Relaxed crystal structures

Ho6WO12 (R-3), relaxed in r2SCAN+rVV10:
{"group": "R-3", "cell": {"a": 9.678, "c": 9.235}, "sites": [["Ho", "18f", 0.0417, 0.2548, 0.6431], ["W", "3a", 0, 0, 0], ["O", "18f", 0.0323, 0.2225, 0.3996], ["O", "18f", 0.0379, 0.184, 0.887]]}

Y6MoO12 (R-3), relaxed in r2SCAN+rVV10:
{"group": "R-3", "cell": {"a": 9.728, "c": 9.302}, "sites": [["Y", "18f", 0.0427, 0.2553, 0.6441], ["Mo", "3a", 0, 0, 0], ["O", "18f", 0.0322, 0.2235, 0.4002], ["O", "18f", 0.0391, 0.1834, 0.8878]]}

Ca3MoO6 (P21/c), relaxed in r2SCANh:
{"group": "P2_1/n", "cell": {"a": 5.504, "b": 5.798, "c": 7.959, "beta": 90.22}, "sites": [["Mo", "2a", 0, 0, 0], ["Ca", "2d", 0, 0, 0.5], ["Ca", "4e", 0.517, 0.9403, 0.2434], ["O", "4e", 0.1152, 0.0537, 0.2243], ["O", "4e", 0.7173, 0.1751, 0.0504], ["O", "4e", 0.167, 0.2743, 0.9283]]}
